Relaxed structures from a DFT study of C on Si's site at the 30° Shockley partial in Si (Fd-3m)

They can include metastable forms and reference structures, such as a clean host or a free molecule. Learned potentials proposed many of the starting structures, and made any amorphous part.

The defect in the dipole's cell (CSi575, charge -2, net moment 0.7 μB), relaxed in r2SCAN:
576
Lattice="20.5541 -18.8822 0.9265 19.5229 18.8822 -0.7957 0 0 15.3992" pbc="T T T"
Si 11.989 9.035 -0.321
Si 27.575 9.805 -0.273
Si 16.496 5.89 -0.157
Si 25.388 6.663 -0.177
Si 25.364 9.012 -0.186
Si 14.225 9.829 -0.213
Si 14.245 12.202 -0.199
Si 16.551 3.533 -0.087
Si 23.234 3.526 -0.074
Si 23.176 5.879 -0.128
Si 18.723 6.669 -0.128
Si 18.703 9.026 -0.145
Si 20.928 9.806 -0.138
Si 20.936 12.163 -0.11
Si 23.157 12.947 -0.134
Si 16.493 12.962 -0.123
Si 16.546 15.322 -0.053
Si 23.191 15.304 -0.068
Si 21.024 2.74 -0.049
Si 18.791 16.109 -0.022
Si 12.383 -0.415 0.146
Si 18.929 -0.398 0.081
Si 14.555 0.388 0.073
Si 21.139 0.386 0.058
Si 12.428 -2.783 0.271
Si 25.771 -2.732 0.255
Si 28.095 -6.645 0.403
Si 10.29 -6.04 0.436
Si 10.287 -3.73 0.439
Si 30.339 -3.425 0.444
Si 30.327 -5.818 0.505
Si 8.052 -6.741 0.552
Si 5.876 -2.775 0.67
Si 32.601 -2.696 0.833
Si 5.951 -0.394 0.844
Si 3.787 0.409 0.932
Si 39.528 -0.404 1.057
Si 37.33 0.397 1.099
Si 4.064 2.764 1.161
Si 6.333 3.53 1.244
Si 32.808 -0.351 1.263
Si 6.378 5.897 1.32
Si 33.108 3.606 1.433
Si 33.129 5.942 1.48
Si 8.627 6.654 1.517
Si 28.705 6.699 1.6
Si 28.691 9.04 1.628
Si 10.875 9.849 1.577
Si 9.186 -0.625 1.722
Si 10.951 2.693 1.68
Si 30.898 2.871 1.654
Si 13.134 5.881 1.677
Si 26.504 5.893 1.742
Si 15.351 9.038 1.725
Si 24.253 9.796 1.748
Si 13.175 3.518 1.761
Si 26.547 3.543 1.799
Si 19.841 5.882 1.806
Si 15.364 6.674 1.751
Si 22.059 6.663 1.796
Si 22.036 9.016 1.784
Si 17.586 9.812 1.777
Si 24.252 12.146 1.774
Si 17.602 12.172 1.803
Si 19.834 12.954 1.824
Si 24.496 0.393 1.939
Si 17.68 2.745 1.861
Si 24.351 2.746 1.857
Si 19.899 3.527 1.866
Si 19.883 15.311 1.894
Si 22.111 16.105 1.881
Si 15.605 -0.402 2.044
Si 22.288 -0.396 1.979
Si 28.831 -0.365 1.966
Si 11.248 0.367 2.043
Si 17.811 0.392 2.004
Si 17.959 -16.119 2.095
Si 20.185 -15.322 2.079
Si 20.187 -3.534 2.117
Si 15.732 -2.756 2.134
Si 22.405 -2.749 2.122
Si 20.237 -12.964 2.152
Si 15.818 -12.16 2.206
Si 22.468 -12.178 2.17
Si 15.823 -9.812 2.233
Si 22.489 -9.818 2.2
Si 18.04 -9.027 2.196
Si 24.722 -9.036 2.247
Si 18.022 -6.674 2.185
Si 24.714 -6.673 2.226
Si 13.575 -5.911 2.246
Si 20.239 -5.889 2.175
Si 13.534 -3.557 2.197
Si 26.91 -3.517 2.222
Si 11.388 -9.072 2.348
Si 26.945 -5.88 2.302
Si 9.171 -2.886 2.33
Si 29.134 -2.693 2.304
Si 30.895 0.619 2.288
Si 29.2 -9.844 2.401
Si 11.378 -6.732 2.373
Si 31.448 -6.649 2.462
Si 6.942 -5.96 2.495
Si 6.961 -3.62 2.545
Si 33.697 -5.895 2.655
Si 33.744 -3.531 2.731
Si 7.249 0.362 2.7
Si 36.012 -2.77 2.814
Si 2.72 -0.407 2.85
Si 0.532 0.399 2.894
Si 36.285 -0.414 3.03
Si 34.119 0.386 3.108
Si 7.477 2.704 3.153
Si 34.196 2.765 3.305
Si 32.027 6.716 3.424
Si 9.749 3.434 3.536
Si 29.796 3.714 3.548
Si 9.752 5.826 3.475
Si 29.786 6.023 3.544
Si 11.99 9.033 3.529
Si 11.987 6.652 3.576
Si 14.229 9.816 3.643
Si 27.58 9.813 3.576
Si 14.319 2.736 3.727
Si 27.655 2.768 3.725
Si 16.491 5.891 3.696
Si 23.179 5.883 3.721
Si 18.719 6.668 3.724
Si 25.391 6.673 3.673
Si 18.701 9.027 3.708
Si 25.367 9.023 3.665
Si 20.928 9.808 3.714
Si 14.252 12.182 3.664
Si 20.94 12.166 3.742
Si 23.165 12.949 3.716
Si 16.495 12.954 3.734
Si 21.026 2.743 3.802
Si 16.544 3.53 3.766
Si 23.234 3.529 3.778
Si 16.551 15.312 3.81
Si 23.21 15.308 3.782
Si 18.79 16.106 3.836
Si 18.962 -0.394 3.921
Si 25.532 -0.392 3.92
Si 21.166 0.39 3.9
Si 27.707 0.401 3.87
Si 21.278 -16.115 3.994
Si 16.881 -15.315 4.044
Si 23.519 -15.322 4.022
Si 19.064 -2.748 4.033
Si 14.449 0.386 3.953
Si 16.917 -12.958 4.112
Si 23.577 -12.962 4.097
Si 19.136 -12.172 4.087
Si 19.148 -9.816 4.118
Si 21.372 -9.032 4.123
Si 21.356 -6.675 4.109
Si 16.909 -5.892 4.111
Si 23.581 -5.894 4.136
Si 16.856 -3.54 4.058
Si 23.531 -3.537 4.07
Si 12.422 -2.776 4.128
Si 25.75 -2.739 4.11
Si 12.235 -0.43 4.051
Si 25.819 -12.186 4.163
Si 12.51 -9.835 4.246
Si 25.846 -9.817 4.186
Si 14.715 -9.03 4.167
Si 14.698 -6.681 4.161
Si 28.085 -9.033 4.3
Si 28.093 -6.653 4.253
Si 10.247 -5.917 4.294
Si 10.229 -3.555 4.303
Si 30.342 -3.443 4.291
Si 8.046 -6.725 4.404
Si 30.331 -5.832 4.351
Si 5.917 -2.799 4.517
Si 6.122 -0.434 4.642
Si 32.629 -2.729 4.652
Si 30.94 0.619 4.749
Si 3.91 0.388 4.751
Si 39.516 -0.408 4.94
Si 32.997 -0.4 5.008
Si 37.338 0.399 4.992
Si 4.08 2.753 5.005
Si 6.345 3.518 5.08
Si 6.385 5.888 5.163
Si 33.135 3.613 5.253
Si 33.14 5.95 5.324
Si 30.932 2.875 5.386
Si 8.631 6.649 5.363
Si 10.874 9.846 5.428
Si 10.923 2.679 5.545
Si 13.124 5.871 5.531
Si 28.685 6.744 5.491
Si 28.683 9.072 5.499
Si 13.16 3.503 5.616
Si 26.498 5.897 5.597
Si 15.357 6.669 5.608
Si 22.062 6.662 5.647
Si 15.348 9.035 5.585
Si 22.036 9.015 5.635
Si 17.584 9.81 5.631
Si 24.253 9.796 5.601
Si 24.249 12.144 5.63
Si 28.997 -0.342 5.736
Si 17.685 2.747 5.708
Si 24.346 2.747 5.713
Si 19.901 3.528 5.716
Si 26.547 3.542 5.651
Si 19.843 5.883 5.656
Si 17.602 12.171 5.661
Si 19.834 12.954 5.677
Si 19.886 15.313 5.748
Si 22.116 16.106 5.728
Si 17.838 0.394 5.831
Si 24.443 0.394 5.837
Si 17.962 -16.114 5.95
Si 20.186 -15.317 5.934
Si 15.641 -0.401 5.853
Si 22.25 -0.399 5.858
Si 20.239 -12.96 6.005
Si 22.468 -12.172 6.023
Si 18.042 -9.025 6.049
Si 18.02 -6.672 6.039
Si 20.237 -5.889 6.028
Si 13.541 -3.556 6.047
Si 20.182 -3.535 5.971
Si 15.739 -2.754 5.977
Si 22.398 -2.751 5.977
Si 11.096 0.347 5.993
Si 15.827 -12.154 6.051
Si 15.826 -9.806 6.083
Si 22.49 -9.812 6.052
Si 24.724 -9.03 6.099
Si 24.72 -6.666 6.076
Si 13.581 -5.909 6.09
Si 26.952 -5.87 6.149
Si 26.921 -3.502 6.067
Si 29.156 -2.68 6.142
Si 11.388 -9.066 6.174
Si 11.383 -6.73 6.175
Si 29.201 -9.85 6.25
Si 31.444 -6.654 6.315
Si 9.146 -2.876 6.31
Si 6.94 -5.971 6.36
Si 6.946 -3.63 6.429
Si 33.693 -5.901 6.508
Si 33.736 -3.539 6.585
Si 36 -2.768 6.667
Si 2.757 -0.404 6.668
Si 0.556 0.396 6.739
Si 7.091 0.391 6.654
Si 36.224 -0.408 6.898
Si 9.144 -0.622 6.964
Si 34.049 0.409 6.968
Si 7.449 2.723 7.024
Si 34.175 2.775 7.152
Si 9.745 5.833 7.33
Si 32.027 6.723 7.267
Si 9.734 3.444 7.393
Si 29.84 3.609 7.363
Si 29.814 5.948 7.37
Si 11.984 6.654 7.428
Si 11.989 9.034 7.381
Si 27.575 9.804 7.45
Si 16.496 5.891 7.546
Si 25.386 6.668 7.528
Si 25.363 9.016 7.517
Si 14.224 9.829 7.5
Si 14.242 12.203 7.529
Si 14.331 2.735 7.574
Si 27.673 2.761 7.569
Si 16.551 3.534 7.615
Si 23.231 3.527 7.633
Si 23.175 5.88 7.576
Si 18.723 6.669 7.575
Si 18.703 9.026 7.559
Si 20.928 9.806 7.565
Si 20.936 12.163 7.594
Si 23.157 12.947 7.57
Si 16.489 12.964 7.587
Si 23.191 15.303 7.637
Si 25.629 -0.384 7.738
Si 27.851 0.408 7.682
Si 21.022 2.741 7.655
Si 16.538 15.324 7.668
Si 18.785 16.11 7.689
Si 21.282 -16.117 7.844
Si 12.384 -0.415 7.846
Si 18.93 -0.396 7.79
Si 14.557 0.388 7.773
Si 21.139 0.387 7.775
Si 16.869 -15.317 7.894
Si 23.525 -15.326 7.865
Si 23.579 -12.966 7.944
Si 19.134 -12.173 7.939
Si 16.85 -3.537 7.912
Si 23.54 -3.531 7.919
Si 19.059 -2.749 7.887
Si 16.912 -12.96 7.963
Si 25.823 -12.193 8.009
Si 19.15 -9.816 7.969
Si 25.846 -9.823 8.034
Si 14.711 -9.032 8.018
Si 21.373 -9.031 7.974
Si 14.689 -6.683 8.014
Si 21.361 -6.673 7.959
Si 16.901 -5.891 7.964
Si 23.586 -5.889 7.986
Si 12.428 -2.783 7.973
Si 25.763 -2.735 7.956
Si 12.497 -9.816 8.095
Si 28.084 -9.036 8.148
Si 28.09 -6.655 8.102
Si 10.291 -6.04 8.14
Si 10.288 -3.73 8.141
Si 30.33 -3.441 8.139
Si 30.324 -5.831 8.202
Si 8.053 -6.742 8.264
Si 5.877 -2.778 8.374
Si 32.606 -2.731 8.499
Si 5.95 -0.396 8.55
Si 3.785 0.407 8.644
Si 32.908 -0.399 8.844
Si 39.502 -0.403 8.793
Si 37.293 0.392 8.862
Si 4.062 2.763 8.866
Si 6.332 3.53 8.946
Si 30.857 0.607 8.975
Si 6.377 5.896 9.022
Si 33.123 3.606 9.111
Si 33.132 5.942 9.169
Si 8.626 6.653 9.218
Si 30.915 2.88 9.29
Si 28.719 6.672 9.342
Si 10.873 9.85 9.278
Si 9.188 -0.625 9.421
Si 10.951 2.694 9.38
Si 13.133 5.881 9.378
Si 26.509 5.889 9.441
Si 15.35 9.038 9.433
Si 28.699 9.02 9.351
Si 13.175 3.518 9.461
Si 26.556 3.54 9.494
Si 19.841 5.881 9.508
Si 15.363 6.674 9.455
Si 22.06 6.662 9.5
Si 22.037 9.015 9.486
Si 17.584 9.814 9.48
Si 24.254 9.795 9.452
Si 24.254 12.145 9.476
Si 17.599 12.174 9.51
Si 19.831 12.955 9.527
Si 17.681 2.744 9.562
Si 24.36 2.742 9.557
Si 19.899 3.526 9.569
Si 19.879 15.312 9.601
Si 22.107 16.105 9.585
Si 15.604 -0.403 9.746
Si 22.303 -0.396 9.696
Si 28.912 -0.381 9.677
Si 11.249 0.367 9.742
Si 17.81 0.391 9.709
Si 24.517 0.391 9.67
Si 17.949 -16.121 9.8
Si 20.178 -15.325 9.782
Si 20.19 -3.533 9.82
Si 15.732 -2.757 9.835
Si 22.41 -2.749 9.827
Si 20.233 -12.966 9.856
Si 15.82 -12.161 9.903
Si 22.465 -12.18 9.872
Si 15.825 -9.812 9.932
Si 22.488 -9.819 9.902
Si 18.041 -9.027 9.897
Si 24.721 -9.037 9.948
Si 18.023 -6.674 9.886
Si 24.715 -6.673 9.926
Si 13.575 -5.913 9.95
Si 20.241 -5.888 9.877
Si 13.534 -3.558 9.899
Si 26.912 -3.516 9.919
Si 26.945 -5.881 10
Si 9.172 -2.886 10.032
Si 29.142 -2.711 10.006
Si 29.199 -9.845 10.103
Si 11.39 -9.076 10.054
Si 11.378 -6.736 10.076
Si 31.442 -6.65 10.166
Si 6.944 -5.962 10.203
Si 6.963 -3.622 10.249
Si 33.677 -5.86 10.373
Si 7.255 0.363 10.399
Si 33.698 -3.479 10.467
Si 35.974 -2.752 10.523
Si 2.709 -0.407 10.56
Si 0.517 0.398 10.614
Si 36.118 -0.389 10.775
Si 33.887 0.399 10.884
Si 7.478 2.705 10.853
Si 34.159 2.758 11.008
Si 32.025 6.686 11.124
Si 9.75 3.435 11.236
Si 9.752 5.828 11.176
Si 11.988 9.036 11.23
Si 29.863 3.54 11.3
Si 29.824 5.89 11.259
Si 11.987 6.654 11.276
Si 14.224 9.829 11.345
Si 27.586 9.8 11.288
Si 14.318 2.735 11.427
Si 27.669 2.759 11.413
Si 16.491 5.887 11.396
Si 23.184 5.879 11.422
Si 18.718 6.667 11.424
Si 25.397 6.665 11.375
Si 18.702 9.025 11.407
Si 25.37 9.016 11.366
Si 20.928 9.807 11.413
Si 14.239 12.202 11.368
Si 20.941 12.165 11.44
Si 23.165 12.949 11.416
Si 16.484 12.967 11.434
Si 21.032 2.74 11.502
Si 16.544 3.528 11.466
Si 23.242 3.525 11.479
Si 16.529 15.328 11.511
Si 23.212 15.307 11.48
Si 18.773 16.11 11.536
Si 18.964 -0.397 11.625
Si 25.638 -0.383 11.625
Si 21.17 0.387 11.606
Si 27.848 0.417 11.609
Si 21.269 -16.116 11.699
Si 16.854 -15.327 11.744
Si 23.513 -15.322 11.724
Si 19.063 -2.752 11.734
Si 14.446 0.385 11.653
Si 16.902 -12.971 11.814
Si 23.575 -12.962 11.799
Si 19.125 -12.178 11.789
Si 19.145 -9.82 11.819
Si 21.371 -9.032 11.824
Si 21.361 -6.674 11.81
Si 16.905 -5.898 11.812
Si 23.588 -5.888 11.838
Si 16.855 -3.545 11.759
Si 23.546 -3.53 11.773
Si 12.421 -2.778 11.829
Si 25.77 -2.731 11.813
Si 12.233 -0.431 11.751
Si 25.817 -12.186 11.864
Si 12.507 -9.859 11.947
Si 25.844 -9.818 11.887
Si 14.71 -9.045 11.869
Si 14.696 -6.693 11.862
Si 28.081 -9.034 12.001
Si 28.087 -6.655 11.954
Si 10.248 -5.919 11.996
Si 10.23 -3.557 12.004
Si 30.324 -3.461 12
Si 8.049 -6.734 12.11
Si 30.32 -5.841 12.054
Si 5.917 -2.796 12.215
Si 6.129 -0.432 12.338
Si 32.534 -2.608 12.372
Si 3.919 0.39 12.446
Si 39.458 -0.403 12.644
Si 37.255 0.4 12.706
Si 4.082 2.755 12.703
Si 32.508 -0.205 12.794
Si 6.346 3.52 12.779
Si 6.386 5.89 12.862
Si 33.056 3.515 12.97
Si 33.095 5.874 13.029
C 30.896 0.631 13.13
Si 30.921 2.49 13.141
Si 8.632 6.652 13.063
Si 10.874 9.851 13.129
Si 10.924 2.679 13.245
Si 13.124 5.872 13.23
Si 28.716 6.678 13.19
Si 28.697 9.024 13.196
Si 13.159 3.503 13.315
Si 26.562 3.531 13.349
Si 26.509 5.883 13.295
Si 15.357 6.668 13.304
Si 22.062 6.661 13.344
Si 15.348 9.033 13.277
Si 22.036 9.014 13.333
Si 17.584 9.811 13.327
Si 24.253 9.793 13.299
Si 24.25 12.142 13.328
Si 29.271 -0.196 13.445
Si 17.685 2.745 13.407
Si 24.36 2.741 13.41
Si 19.902 3.526 13.413
Si 19.844 5.881 13.354
Si 17.602 12.172 13.352
Si 19.835 12.955 13.371
Si 19.886 15.313 13.439
Si 22.116 16.107 13.422
Si 17.833 0.392 13.528
Si 24.486 0.387 13.524
Si 20.17 -15.319 13.635
Si 15.636 -0.403 13.551
Si 22.279 -0.401 13.552
Si 17.937 -16.116 13.654
Si 20.233 -12.96 13.705
Si 22.465 -12.168 13.723
Si 18.027 -9.043 13.748
Si 18.014 -6.686 13.739
Si 20.232 -5.896 13.728
Si 13.54 -3.562 13.746
Si 20.183 -3.539 13.671
Si 15.737 -2.758 13.676
Si 22.401 -2.754 13.676
Si 11.096 0.348 13.692
Si 15.788 -12.2 13.755
Si 15.808 -9.841 13.784
Si 22.495 -9.805 13.752
Si 24.732 -9.015 13.799
Si 24.738 -6.645 13.777
Si 13.579 -5.915 13.789
Si 26.969 -3.445 13.769
Si 29.216 -2.582 13.846
Si 11.39 -9.079 13.873
Si 11.382 -6.741 13.874
Si 26.976 -5.831 13.85
Si 29.201 -9.847 13.95
Si 31.441 -6.648 14.016
Si 9.146 -2.875 14.009
Si 6.938 -5.965 14.055
Si 6.945 -3.627 14.126
Si 33.676 -5.853 14.201
Si 33.697 -3.471 14.274
Si 35.974 -2.75 14.367
Si 2.761 -0.404 14.352
Si 0.562 0.398 14.411
Si 7.095 0.393 14.35
Si 36.1 -0.386 14.607
Si 9.146 -0.621 14.664
Si 33.872 0.423 14.682
Si 7.45 2.724 14.722
Si 34.153 2.771 14.874
Si 9.746 5.834 15.029
Si 32.019 6.7 14.97
Si 9.735 3.445 15.092
Si 29.867 3.498 15.055
Si 29.831 5.864 15.078
Si 11.984 6.655 15.127
Si 27.895 0.412 15.331
Si 14.331 2.735 15.272
Si 27.668 2.757 15.283
Si 25.67 -0.384 15.432
Si 21.282 -16.116 15.537
Si 16.851 -15.321 15.604
Si 23.524 -15.324 15.561
Si 23.581 -12.963 15.64
Si 19.125 -12.176 15.638
Si 16.848 -3.541 15.61
Si 23.546 -3.529 15.617
Si 19.056 -2.752 15.584
Si 16.903 -12.967 15.665
Si 25.824 -12.19 15.707
Si 19.147 -9.819 15.668
Si 25.849 -9.818 15.732
Si 14.705 -9.043 15.717
Si 21.372 -9.031 15.673
Si 14.686 -6.692 15.712
Si 21.362 -6.673 15.657
Si 16.897 -5.896 15.662
Si 23.589 -5.886 15.684
Si 12.493 -9.834 15.794
Si 28.086 -9.029 15.847
